Relaxed crystal structures

Th3Cu4Si4 (Immm), relaxed in r2SCAN:
{"group": "Immm", "cell": {"a": 4.1, "b": 4.15, "c": 23.86}, "sites": [["Th", "2a", 0, 0, 0], ["Th", "4j", 0.5, 0, 0.1491], ["Cu", "4i", 0, 0, 0.2496], ["Cu", "4j", 0.5, 0, 0.4026], ["Si", "4i", 0, 0, 0.4499], ["Si", "4j", 0.5, 0, 0.3041]]}
